Relaxed structures from a DFT study of interstitial N at the coincidence interface of B20 CoSi(001) with TiN(001)

They can include metastable forms and reference structures, such as a clean host or a free molecule. Learned potentials proposed many of the starting structures, and made any amorphous part.

A periodic cell (Co48N37Si48Ti36), relaxed in r2SCAN with the first 34 atoms held:
169
Lattice="8.7644 0 0 0 8.7644 0 0.3739 -0.2169 22.9423" pbc="T T T"
N 5.925 0.057 19.01
N 5.936 2.935 19.006
N 8.79 2.94 19.036
N 2.962 5.871 19.044
Ti 4.413 7.338 19.049
N 2.968 0.06 19.062
N 8.785 0.053 19.064
N 2.959 2.928 19.065
Ti 4.426 4.424 19.058
Ti 1.547 7.343 19.135
Ti 1.506 1.495 19.152
Ti 1.539 4.403 19.208
Ti 7.34 4.397 19.209
N 8.827 5.878 19.2
Ti 7.326 7.345 19.234
Ti 4.462 1.491 19.299
N 5.85 5.879 19.279
Ti 7.349 1.504 19.689
Co 0.425 5.918 21.166
Co 5.097 5.923 21.295
Si 8.553 8.206 21.546
Co 5.052 1.561 21.612
Si 8.507 3.62 21.563
Si 4.158 3.701 21.565
Si 4.182 8.142 21.558
Co 0.649 1.554 21.657
Si 2.824 1.479 22.137
Si 2.768 5.881 22.097
Si 7.205 1.49 22.332
Co 1.906 3.776 22.336
Si 7.161 5.866 22.259
Co 1.953 8.06 22.337
Co 6.333 3.729 22.407
Co 6.362 8.09 22.392
Co 3.727 3.014 0.729
Si 0.227 5.254 0.712
Si 4.602 5.255 0.7
Co 3.748 7.354 0.673
Co 8.151 7.358 0.671
Si 0.27 0.842 0.776
Si 4.622 0.841 0.772
Co 8.135 3.034 0.775
Si 1.599 3.047 1.533
Si 1.616 7.412 1.519
Si 5.996 7.423 1.544
Co 2.486 0.801 1.609
Co 6.876 0.804 1.619
Si 5.975 3.055 1.567
Co 2.475 5.195 1.581
Co 6.859 5.205 1.603
Co 0.286 1.728 2.893
Co 4.664 1.728 2.89
Si 3.789 3.882 2.927
Si 8.18 3.889 2.943
Co 0.283 6.115 2.874
Co 4.657 6.111 2.866
Si 3.793 8.247 2.922
Si 8.184 8.247 2.922
Si 2.429 1.686 3.736
Si 6.806 1.686 3.745
Si 2.426 6.069 3.728
Si 6.801 6.069 3.734
Co 1.558 3.931 3.788
Co 5.93 3.931 3.79
Co 1.558 8.299 3.778
Co 5.935 8.3 3.784
Si 0.23 0.858 5.1
Si 4.618 0.868 5.114
Co 3.748 3.013 5.067
Co 8.121 3.011 5.064
Si 0.235 5.253 5.107
Si 4.614 5.254 5.121
Co 3.753 7.389 5.072
Co 8.124 7.388 5.06
Si 1.606 3.063 5.91
Si 5.984 3.065 5.927
Si 1.601 7.439 5.92
Si 5.977 7.433 5.924
Co 2.473 0.823 5.961
Co 6.849 0.814 5.966
Co 2.471 5.218 5.969
Co 6.849 5.211 5.962
Co 0.295 1.734 7.219
Co 4.682 1.755 7.259
Si 3.793 3.9 7.296
Si 8.17 3.886 7.283
Co 0.27 6.116 7.253
Co 4.68 6.113 7.304
Si 3.796 8.281 7.299
Si 8.183 8.262 7.3
Si 2.427 1.676 8.093
Si 6.815 1.665 8.098
Co 1.537 3.921 8.11
Si 2.396 6.081 8.125
Si 6.849 6.093 8.092
Co 1.533 8.318 8.111
Co 5.954 8.321 8.135
Co 5.951 3.984 8.182
Co 8.135 2.939 9.353
Co 3.717 3.011 9.416
Co 3.683 7.465 9.381
Co 8.151 7.404 9.467
Si 0.243 0.84 9.562
Si 4.584 0.837 9.624
Si 0.199 5.206 9.558
Si 4.497 5.263 9.601
Si 5.872 2.881 10.121
Si 1.516 2.948 10.172
Si 5.977 7.566 10.237
Co 2.412 0.779 10.267
Co 2.359 5.173 10.269
Si 1.594 7.381 10.332
Co 6.876 0.867 10.481
Co 7.107 4.668 10.748
N 5.662 5.914 10.767
Ti 8.846 -0.003 12.234
Ti 8.884 5.891 12.244
Ti 2.956 2.931 12.267
N 7.359 1.429 12.512
Ti 2.991 0.042 12.64
Ti 8.824 2.942 12.637
Ti 3.001 5.857 12.644
N 4.422 1.489 12.745
Ti 5.864 2.918 12.728
N 7.383 4.428 12.661
Ti 5.89 5.861 12.702
N 1.522 7.324 12.744
Ti 5.892 0.006 12.774
N 1.484 1.478 12.798
N 1.488 4.424 12.78
N 4.416 4.382 12.79
N 4.421 7.339 12.792
N 7.411 7.299 12.797
N 2.964 0.028 14.801
N 5.906 0.029 14.818
N 8.821 0.025 14.832
Ti 1.504 1.488 14.789
Ti 4.406 1.507 14.826
Ti 7.39 1.462 14.775
N 2.955 2.945 14.842
N 5.907 2.942 14.798
N 8.81 2.945 14.783
Ti 1.503 4.396 14.782
Ti 7.378 4.432 14.805
N 2.961 5.867 14.808
Ti 1.486 7.333 14.844
Ti 7.391 7.322 14.837
Ti 4.413 4.388 14.863
N 5.899 5.865 14.868
N 8.824 5.859 14.893
Ti 4.44 7.336 14.876
N 7.363 1.492 16.905
Ti 2.975 0.041 16.978
Ti 8.784 0.037 17.036
Ti 5.92 0.058 16.961
N 1.498 1.489 17.005
N 4.435 1.495 16.998
Ti 2.978 2.948 17.017
Ti 5.911 2.925 16.965
Ti 8.79 2.943 16.991
N 1.501 4.407 17.048
N 4.434 4.404 16.992
N 7.357 4.412 17.01
Ti 2.95 5.861 16.965
Ti 5.901 5.869 16.999
N 1.498 7.339 17.034
N 4.433 7.335 16.994
Ti 8.815 5.873 17.069
N 7.359 7.328 17.053

A slab (Co48N37Si48Ti36, net moment 0.2 μB), relaxed in r2SCAN with the first 34 atoms held:
169
Lattice="8.7644 0 0 0 8.7644 0 0 0 33.68" pbc="T T F"
N 5.925 0.057 12.906
N 0.026 2.94 12.932
N 5.936 2.935 12.901
N 2.962 5.871 12.94
Ti 4.413 7.338 12.945
N 0.021 0.053 12.96
N 2.968 0.06 12.958
Ti 1.506 1.495 13.048
N 2.959 2.928 12.961
Ti 4.426 4.424 12.954
Ti 1.547 7.343 13.03
Ti 1.539 4.403 13.104
Ti 7.34 4.397 13.105
N 0.063 5.878 13.096
Ti 7.326 7.345 13.13
Ti 4.462 1.491 13.195
N 5.85 5.879 13.174
Ti 7.349 1.504 13.584
Co 0.425 5.918 15.061
Co 5.097 5.923 15.191
Si 8.553 8.206 15.441
Co 5.052 1.561 15.507
Si 8.507 3.62 15.458
Si 4.158 3.701 15.461
Si 4.182 8.142 15.454
Co 0.649 1.554 15.553
Si 2.824 1.479 16.033
Si 2.768 5.881 15.992
Si 7.205 1.49 16.228
Co 1.906 3.776 16.232
Si 7.161 5.866 16.155
Co 1.953 8.06 16.233
Co 6.333 3.729 16.303
Co 6.362 8.09 16.288
N 1.508 1.492 6.53
N 4.428 1.493 6.511
N 7.351 1.492 6.497
N 1.509 4.418 6.54
N 4.426 4.417 6.543
N 7.351 4.419 6.538
N 1.509 7.333 6.548
N 4.427 7.335 6.54
N 7.352 7.332 6.538
Ti 0.047 0.031 6.705
Ti 2.966 0.034 6.708
Ti 5.891 0.029 6.698
Ti 0.047 2.955 6.702
Ti 2.966 2.952 6.707
Ti 5.891 2.957 6.698
Ti 0.042 5.874 6.743
Ti 2.967 5.875 6.726
Ti 5.896 5.876 6.731
N 0.045 0.035 8.723
N 2.968 0.034 8.712
N 5.894 0.036 8.708
Ti 1.502 1.493 8.748
Ti 4.429 1.495 8.713
Ti 7.357 1.494 8.695
N 0.045 2.951 8.72
N 2.968 2.954 8.715
N 5.893 2.95 8.708
Ti 1.5 4.408 8.75
N 2.967 5.874 8.718
N 5.893 5.875 8.748
Ti 7.354 7.338 8.746
Ti 4.434 4.41 8.767
Ti 7.354 4.412 8.75
N 0.047 5.875 8.772
Ti 1.5 7.341 8.77
Ti 4.433 7.34 8.764
N 7.357 1.494 10.832
Ti 2.951 5.871 10.845
Ti 0.014 0.045 10.902
Ti 2.98 0.044 10.859
Ti 5.913 0.063 10.865
N 1.499 1.492 10.894
N 4.435 1.496 10.885
Ti 0.022 2.945 10.894
Ti 2.973 2.946 10.868
Ti 5.915 2.922 10.864
N 1.5 4.406 10.939
N 4.437 4.41 10.883
N 7.351 4.419 10.933
Ti 0.044 5.872 10.916
Ti 5.899 5.878 10.878
N 1.498 7.345 10.931
N 4.436 7.34 10.878
N 7.351 7.332 10.938
Co 4.11 7.136 17.518
Co 8.518 7.138 17.516
Si 0.64 0.621 17.62
Si 4.993 0.62 17.615
Co 4.092 2.793 17.576
Co 8.498 2.813 17.622
Si 0.596 5.03 17.561
Si 4.972 5.031 17.554
Si 1.966 2.823 18.387
Si 6.341 2.828 18.422
Co 2.845 4.965 18.431
Si 1.98 7.187 18.371
Si 6.363 7.199 18.395
Co 2.86 0.564 18.459
Co 7.25 0.572 18.468
Co 7.23 4.973 18.452
Co 0.661 1.498 19.746
Co 5.036 1.496 19.743
Co 0.653 5.885 19.728
Co 5.03 5.882 19.722
Si 4.159 3.651 19.787
Si 8.551 3.658 19.803
Si 4.167 8.017 19.785
Si 8.556 8.018 19.784
Si 2.799 1.449 20.602
Si 7.18 1.451 20.607
Si 2.796 5.833 20.59
Si 7.172 5.835 20.602
Co 1.931 8.068 20.644
Co 6.311 8.069 20.647
Co 1.93 3.697 20.651
Co 6.303 3.698 20.654
Co 4.113 2.771 21.929
Co 8.492 2.776 21.929
Co 4.115 7.151 21.929
Co 8.492 7.154 21.925
Si 0.608 0.628 21.975
Si 4.987 0.624 21.983
Si 0.607 5.017 21.977
Si 4.986 5.016 21.985
Co 7.224 0.583 22.845
Si 1.978 2.824 22.785
Si 6.353 2.824 22.791
Si 1.978 7.203 22.788
Si 6.352 7.204 22.801
Co 2.849 0.578 22.851
Co 2.846 4.969 22.85
Co 7.223 4.97 22.851
Co 0.671 1.517 24.107
Co 5.05 1.508 24.129
Co 0.661 5.897 24.118
Si 4.15 3.64 24.184
Si 8.542 3.655 24.18
Co 5.045 5.889 24.151
Si 4.158 8.023 24.216
Si 8.544 8.04 24.175
Si 2.789 1.438 25.008
Si 7.177 1.454 24.994
Co 1.906 3.668 25.011
Co 6.285 3.686 25.017
Si 2.784 5.832 25.018
Si 7.174 5.838 25.014
Co 1.908 8.055 25
Co 6.297 8.067 25.037
Co 4.15 2.742 26.304
Co 8.528 2.75 26.273
Co 4.146 7.101 26.348
Co 8.55 7.147 26.276
Si 0.673 0.616 26.543
Si 0.609 4.989 26.512
Si 5.054 0.612 26.615
Si 4.944 4.881 26.553
Co 2.849 0.535 27.125
Co 7.266 0.613 27.137
Co 2.746 4.9 27.137
Si 1.993 2.717 27.172
Si 6.384 2.727 27.179
Co 7.239 4.876 27.156
Si 1.978 7.144 27.191
Si 6.562 7.313 27.275
N 5.614 5.978 27.756

A slab (Co48N37Si48Ti36, net moment 0.5 μB), relaxed in r2SCAN with the first 34 atoms held:
169
Lattice="8.7644 0 0 0 8.7644 0 0 0 33.68" pbc="T T F"
N 5.925 0.057 12.906
N 0.026 2.94 12.932
N 5.936 2.935 12.901
N 2.962 5.871 12.94
Ti 4.413 7.338 12.945
N 0.021 0.053 12.96
N 2.968 0.06 12.958
Ti 1.506 1.495 13.048
N 2.959 2.928 12.961
Ti 4.426 4.424 12.954
Ti 1.547 7.343 13.03
Ti 1.539 4.403 13.104
Ti 7.34 4.397 13.105
N 0.063 5.878 13.096
Ti 7.326 7.345 13.13
Ti 4.462 1.491 13.195
N 5.85 5.879 13.174
Ti 7.349 1.504 13.584
Co 0.425 5.918 15.061
Co 5.097 5.923 15.191
Si 8.553 8.206 15.441
Co 5.052 1.561 15.507
Si 8.507 3.62 15.458
Si 4.158 3.701 15.461
Si 4.182 8.142 15.454
Co 0.649 1.554 15.553
Si 2.824 1.479 16.033
Si 2.768 5.881 15.992
Si 7.205 1.49 16.228
Co 1.906 3.776 16.232
Si 7.161 5.866 16.155
Co 1.953 8.06 16.233
Co 6.333 3.729 16.303
Co 6.362 8.09 16.288
N 1.509 1.494 6.531
N 4.429 1.494 6.512
N 7.352 1.494 6.497
N 1.51 4.419 6.54
N 4.428 4.418 6.543
N 7.352 4.421 6.538
N 1.51 7.334 6.548
N 4.428 7.336 6.541
N 7.353 7.333 6.539
Ti 0.048 0.032 6.706
Ti 2.968 0.036 6.708
Ti 5.893 0.03 6.698
Ti 0.048 2.957 6.702
Ti 2.967 2.954 6.708
Ti 5.893 2.958 6.699
Ti 0.043 5.876 6.743
Ti 2.968 5.877 6.727
Ti 5.897 5.877 6.732
N 0.046 0.036 8.723
N 2.969 0.035 8.712
N 5.895 0.037 8.709
Ti 1.503 1.494 8.748
Ti 4.43 1.496 8.714
Ti 7.358 1.495 8.695
N 0.046 2.952 8.72
N 2.969 2.955 8.715
N 5.894 2.951 8.708
Ti 1.501 4.41 8.75
N 2.968 5.875 8.719
N 5.894 5.876 8.749
Ti 7.355 7.339 8.746
Ti 4.434 4.411 8.768
Ti 7.355 4.413 8.751
N 0.048 5.876 8.773
Ti 1.501 7.342 8.771
Ti 4.434 7.341 8.765
N 7.358 1.494 10.833
Ti 2.952 5.871 10.845
Ti 0.014 0.045 10.902
Ti 2.981 0.045 10.86
Ti 5.913 0.064 10.866
N 1.5 1.493 10.894
N 4.436 1.497 10.885
Ti 0.023 2.946 10.894
Ti 2.974 2.947 10.868
Ti 5.916 2.923 10.864
N 1.5 4.407 10.939
N 4.438 4.411 10.883
N 7.351 4.42 10.933
Ti 0.045 5.873 10.917
Ti 5.9 5.878 10.879
N 1.499 7.346 10.932
N 4.437 7.341 10.878
N 7.351 7.332 10.938
Co 4.11 7.136 17.518
Co 8.518 7.138 17.515
Si 0.64 0.621 17.62
Si 4.993 0.62 17.615
Co 4.091 2.793 17.576
Co 8.498 2.812 17.622
Si 0.596 5.03 17.561
Si 4.972 5.03 17.554
Si 1.966 2.823 18.389
Si 6.342 2.828 18.422
Co 2.844 4.964 18.43
Si 1.979 7.187 18.371
Si 6.363 7.198 18.394
Co 2.859 0.565 18.459
Co 7.251 0.571 18.468
Co 7.23 4.971 18.452
Co 0.658 1.498 19.747
Co 5.036 1.497 19.743
Co 0.653 5.883 19.728
Co 5.03 5.881 19.722
Si 4.157 3.65 19.788
Si 8.551 3.655 19.807
Si 4.167 8.018 19.781
Si 8.557 8.017 19.783
Si 2.796 1.452 20.601
Si 7.184 1.451 20.61
Si 2.793 5.831 20.589
Si 7.174 5.832 20.599
Co 1.928 8.07 20.643
Co 6.314 8.071 20.647
Co 1.93 3.697 20.656
Co 6.304 3.694 20.657
Co 4.1 2.776 21.932
Co 8.492 2.774 21.943
Co 4.106 7.152 21.92
Co 8.489 7.152 21.924
Si 0.605 0.627 21.983
Si 4.986 0.629 21.972
Si 0.605 5.013 21.978
Si 4.98 5.013 21.978
Co 2.841 0.587 22.844
Co 7.233 0.573 22.848
Si 1.966 2.833 22.807
Si 6.356 2.825 22.793
Co 7.23 4.966 22.844
Si 1.974 7.212 22.787
Si 6.359 7.199 22.787
Co 2.839 4.963 22.864
Co 0.669 1.512 24.123
Co 5.04 1.51 24.098
Co 0.668 5.902 24.096
Co 5.046 5.9 24.11
Si 4.142 3.653 24.202
Si 8.546 3.665 24.223
Si 4.161 8.038 24.174
Si 8.532 8.015 24.225
Si 7.154 1.432 24.994
Si 2.797 1.462 24.993
Co 6.277 3.669 25.001
Si 7.184 5.819 25.008
Si 2.769 5.855 25.016
Co 6.296 8.041 25.003
Co 1.901 8.082 25.015
Co 1.893 3.709 25.096
Co 4.135 2.747 26.285
Co 8.489 2.69 26.269
Co 4.161 7.161 26.266
Co 8.569 7.048 26.36
Si 5.025 0.614 26.533
Si 5.011 5.007 26.477
Si 0.641 0.573 26.601
Si 0.61 4.85 26.963
Co 7.207 0.509 27.111
Co 2.848 0.563 27.136
Co 7.15 4.894 27.117
Si 2.004 2.684 27.248
Si 6.355 2.711 27.161
Co 2.912 5.038 27.171
Si 6.388 7.115 27.165
Si 2.033 7.196 27.176
N 1.625 4.087 28.209

A slab (Co48N37Si48Ti36, net moment 0.8 μB), relaxed in r2SCAN with the first 34 atoms held:
169
Lattice="8.7644 0 0 0 8.7644 0 0 0 33.68" pbc="T T F"
N 5.925 0.057 12.906
N 0.026 2.94 12.932
N 5.936 2.935 12.901
N 2.962 5.871 12.94
Ti 4.413 7.338 12.945
N 0.021 0.053 12.96
N 2.968 0.06 12.958
Ti 1.506 1.495 13.048
N 2.959 2.928 12.961
Ti 4.426 4.424 12.954
Ti 1.547 7.343 13.03
Ti 1.539 4.403 13.104
Ti 7.34 4.397 13.105
N 0.063 5.878 13.096
Ti 7.326 7.345 13.13
Ti 4.462 1.491 13.195
N 5.85 5.879 13.174
Ti 7.349 1.504 13.584
Co 0.425 5.918 15.061
Co 5.097 5.923 15.191
Si 8.553 8.206 15.441
Co 5.052 1.561 15.507
Si 8.507 3.62 15.458
Si 4.158 3.701 15.461
Si 4.182 8.142 15.454
Co 0.649 1.554 15.553
Si 2.824 1.479 16.033
Si 2.768 5.881 15.992
Si 7.205 1.49 16.228
Co 1.906 3.776 16.232
Si 7.161 5.866 16.155
Co 1.953 8.06 16.233
Co 6.333 3.729 16.303
Co 6.362 8.09 16.288
N 1.507 0.752 5.369
N 4.423 1.498 6.514
N 7.356 1.497 6.498
N 1.508 1.585 6.495
N 4.442 4.426 6.54
N 7.335 4.43 6.531
N 4.425 7.342 6.537
N 7.356 7.342 6.541
Ti 0.069 0.007 6.573
Ti 2.945 0.007 6.575
N 1.51 4.425 6.56
Ti 5.89 0.031 6.684
Ti 0.006 3.022 6.716
Ti 3.01 3.017 6.722
Ti 5.894 2.958 6.699
Ti 2.97 5.877 6.749
Ti 5.895 5.87 6.73
N 1.509 7.26 6.658
Ti 0.04 5.875 6.767
N 0.046 0.034 8.689
N 2.966 0.034 8.683
N 5.895 0.036 8.697
Ti 1.504 1.472 8.731
Ti 4.421 1.483 8.706
Ti 7.365 1.487 8.685
N 0.048 2.945 8.726
N 2.968 2.95 8.721
N 5.893 2.947 8.709
Ti 7.359 4.406 8.75
N 2.97 5.872 8.731
N 5.892 5.879 8.746
Ti 1.499 4.401 8.764
Ti 4.432 4.404 8.768
N 0.046 5.876 8.785
Ti 1.504 7.346 8.79
Ti 7.359 7.348 8.758
Ti 4.425 7.354 8.777
N 7.358 1.492 10.828
Ti 0.01 0.043 10.918
Ti 2.982 0.042 10.873
Ti 5.911 0.064 10.856
N 1.499 1.487 10.874
N 4.435 1.496 10.882
Ti 0.023 2.943 10.881
Ti 2.974 2.942 10.857
Ti 5.916 2.922 10.861
N 1.501 4.405 10.944
N 4.44 4.411 10.887
N 7.348 4.42 10.937
Ti 0.044 5.871 10.919
Ti 2.952 5.87 10.852
Ti 5.901 5.884 10.878
N 1.497 7.35 10.938
N 4.434 7.341 10.879
N 7.353 7.333 10.939
Co 4.11 7.136 17.518
Co 8.518 7.138 17.516
Si 0.64 0.621 17.62
Si 4.992 0.62 17.615
Co 4.092 2.793 17.576
Co 8.498 2.812 17.622
Si 0.597 5.03 17.562
Si 4.972 5.03 17.555
Si 1.966 2.822 18.388
Si 6.342 2.828 18.422
Co 2.844 4.965 18.432
Si 1.979 7.187 18.371
Si 6.364 7.198 18.395
Co 2.86 0.564 18.459
Co 7.251 0.571 18.468
Co 7.231 4.972 18.453
Co 0.659 1.498 19.747
Co 5.036 1.496 19.743
Co 0.652 5.885 19.729
Co 5.031 5.881 19.722
Si 4.159 3.65 19.787
Si 8.551 3.656 19.805
Si 4.167 8.018 19.784
Si 8.556 8.017 19.785
Si 2.798 1.449 20.602
Si 7.181 1.45 20.609
Si 2.795 5.832 20.589
Si 7.174 5.834 20.601
Co 1.929 8.069 20.645
Co 6.312 8.069 20.646
Co 1.929 3.696 20.654
Co 6.304 3.695 20.655
Co 4.109 2.772 21.93
Co 8.493 2.773 21.934
Co 4.11 7.151 21.926
Co 8.494 7.153 21.929
Si 0.607 0.627 21.981
Si 4.987 0.627 21.979
Si 0.606 5.015 21.98
Si 4.983 5.014 21.977
Co 2.844 0.581 22.849
Co 7.225 0.58 22.849
Si 1.974 2.822 22.793
Si 6.355 2.822 22.793
Co 2.843 4.966 22.848
Co 7.225 4.966 22.848
Si 1.975 7.203 22.79
Si 6.355 7.203 22.791
Co 0.663 1.51 24.123
Co 5.045 1.51 24.122
Co 0.664 5.893 24.124
Co 5.045 5.893 24.122
Si 4.154 3.65 24.194
Si 8.537 3.65 24.194
Si 4.155 8.03 24.193
Si 8.537 8.031 24.194
Si 2.788 1.445 25.008
Si 7.17 1.445 25.008
Co 1.907 3.674 25.018
Co 6.289 3.674 25.017
Si 2.788 5.828 25.008
Si 7.17 5.828 25.008
Co 1.907 8.055 25.017
Co 6.289 8.056 25.017
Co 4.149 2.741 26.294
Co 8.531 2.741 26.295
Co 4.149 7.123 26.295
Co 8.531 7.124 26.295
Si 0.638 0.595 26.558
Si 5.02 0.595 26.559
Si 0.638 4.977 26.558
Si 5.02 4.977 26.558
Co 2.826 0.535 27.133
Co 7.208 0.535 27.133
Co 2.826 4.917 27.133
Co 7.208 4.917 27.133
Si 2.007 2.743 27.18
Si 6.389 2.743 27.18
Si 2.007 7.126 27.18
Si 6.389 7.126 27.18

A slab (Co48N37Si48Ti36, net moment 0.7 μB), relaxed in r2SCAN with the first 34 atoms held:
169
Lattice="8.7644 0 0 0 8.7644 0 0 0 33.68" pbc="T T F"
N 5.925 0.057 12.906
N 0.026 2.94 12.932
N 5.936 2.935 12.901
N 2.962 5.871 12.94
Ti 4.413 7.338 12.945
N 0.021 0.053 12.96
N 2.968 0.06 12.958
Ti 1.506 1.495 13.048
N 2.959 2.928 12.961
Ti 4.426 4.424 12.954
Ti 1.547 7.343 13.03
Ti 1.539 4.403 13.104
Ti 7.34 4.397 13.105
N 0.063 5.878 13.096
Ti 7.326 7.345 13.13
Ti 4.462 1.491 13.195
N 5.85 5.879 13.174
Ti 7.349 1.504 13.584
Co 0.425 5.918 15.061
Co 5.097 5.923 15.191
Si 8.553 8.206 15.441
Co 5.052 1.561 15.507
Si 8.507 3.62 15.458
Si 4.158 3.701 15.461
Si 4.182 8.142 15.454
Co 0.649 1.554 15.553
Si 2.824 1.479 16.033
Si 2.768 5.881 15.992
Si 7.205 1.49 16.228
Co 1.906 3.776 16.232
Si 7.161 5.866 16.155
Co 1.953 8.06 16.233
Co 6.333 3.729 16.303
Co 6.362 8.09 16.288
N 1.506 5.159 5.385
N 4.446 1.48 6.506
N 7.335 1.479 6.489
N 1.509 4.315 6.506
N 4.425 4.409 6.54
N 7.358 4.413 6.54
N 4.425 7.325 6.537
N 7.357 7.319 6.539
N 1.51 1.481 6.552
Ti 0.071 5.893 6.599
Ti 2.946 5.9 6.588
Ti 0.044 0.03 6.731
Ti 2.972 0.035 6.733
Ti 5.892 0.034 6.695
Ti 0.006 2.887 6.717
Ti 3.01 2.886 6.723
Ti 5.893 2.953 6.698
Ti 5.897 5.87 6.714
N 1.512 7.408 6.664
N 0.045 0.033 8.738
N 2.972 0.035 8.726
N 5.894 0.032 8.7
Ti 4.429 1.5 8.717
Ti 7.363 1.499 8.698
N 0.049 2.957 8.728
N 2.968 2.956 8.723
N 5.894 2.955 8.708
Ti 1.504 4.432 8.734
Ti 7.366 4.421 8.736
N 0.049 5.876 8.737
N 2.966 5.876 8.687
N 5.895 5.874 8.732
Ti 1.501 1.501 8.763
Ti 4.421 4.421 8.756
Ti 1.503 7.331 8.786
Ti 4.427 7.326 8.779
Ti 7.362 7.328 8.758
N 7.355 1.494 10.836
Ti 5.9 5.877 10.85
Ti 0.012 0.046 10.904
Ti 2.982 0.045 10.865
Ti 5.913 0.06 10.87
N 1.5 1.492 10.9
N 4.438 1.496 10.89
Ti 0.023 2.948 10.884
Ti 2.974 2.949 10.859
Ti 5.916 2.922 10.864
N 1.5 4.412 10.92
N 4.439 4.41 10.878
N 7.351 4.42 10.931
Ti 0.044 5.872 10.942
Ti 2.955 5.87 10.863
N 1.498 7.342 10.938
N 4.436 7.341 10.878
N 7.353 7.33 10.937
Co 4.109 7.135 17.517
Co 8.517 7.138 17.516
Si 0.64 0.621 17.62
Si 4.992 0.62 17.614
Co 4.091 2.793 17.576
Co 8.498 2.812 17.622
Si 0.597 5.03 17.561
Si 4.971 5.03 17.554
Si 1.966 2.822 18.388
Si 6.342 2.828 18.422
Co 2.844 4.964 18.432
Si 1.979 7.187 18.371
Si 6.363 7.198 18.394
Co 2.859 0.564 18.459
Co 7.25 0.571 18.468
Co 7.231 4.972 18.452
Co 0.659 1.498 19.747
Co 5.036 1.496 19.743
Co 0.652 5.884 19.729
Co 5.031 5.881 19.721
Si 4.158 3.649 19.787
Si 8.551 3.656 19.805
Si 4.167 8.017 19.783
Si 8.556 8.017 19.785
Si 2.798 1.449 20.602
Si 7.18 1.45 20.609
Si 2.794 5.832 20.589
Si 7.174 5.834 20.601
Co 1.929 8.068 20.645
Co 6.311 8.069 20.646
Co 1.929 3.696 20.654
Co 6.304 3.695 20.655
Co 4.109 2.772 21.93
Co 8.492 2.773 21.933
Co 4.11 7.151 21.926
Co 8.493 7.153 21.929
Si 0.606 0.627 21.98
Si 4.986 0.626 21.979
Si 0.605 5.015 21.98
Si 4.983 5.013 21.977
Co 2.844 0.581 22.848
Co 7.224 0.58 22.848
Si 1.973 2.822 22.792
Si 6.354 2.822 22.793
Co 2.843 4.966 22.848
Co 7.224 4.966 22.848
Si 1.974 7.203 22.79
Si 6.355 7.203 22.79
Co 0.663 1.51 24.123
Co 5.045 1.51 24.122
Co 0.663 5.893 24.123
Co 5.045 5.892 24.122
Si 4.154 3.649 24.194
Si 8.536 3.65 24.194
Si 4.154 8.03 24.193
Si 8.537 8.03 24.194
Si 2.788 1.445 25.008
Si 7.17 1.445 25.008
Co 1.907 3.673 25.017
Co 6.288 3.673 25.017
Si 2.788 5.827 25.008
Si 7.17 5.828 25.008
Co 1.907 8.055 25.017
Co 6.288 8.055 25.017
Co 4.148 2.741 26.294
Co 8.53 2.741 26.294
Co 4.149 7.123 26.295
Co 8.53 7.123 26.295
Si 0.638 0.595 26.558
Si 5.02 0.595 26.558
Si 0.638 4.977 26.558
Si 5.02 4.977 26.558
Co 2.826 0.535 27.133
Co 7.208 0.535 27.133
Co 2.826 4.917 27.133
Co 7.208 4.917 27.133
Si 2.006 2.743 27.179
Si 6.388 2.743 27.18
Si 2.006 7.125 27.179
Si 6.388 7.125 27.179
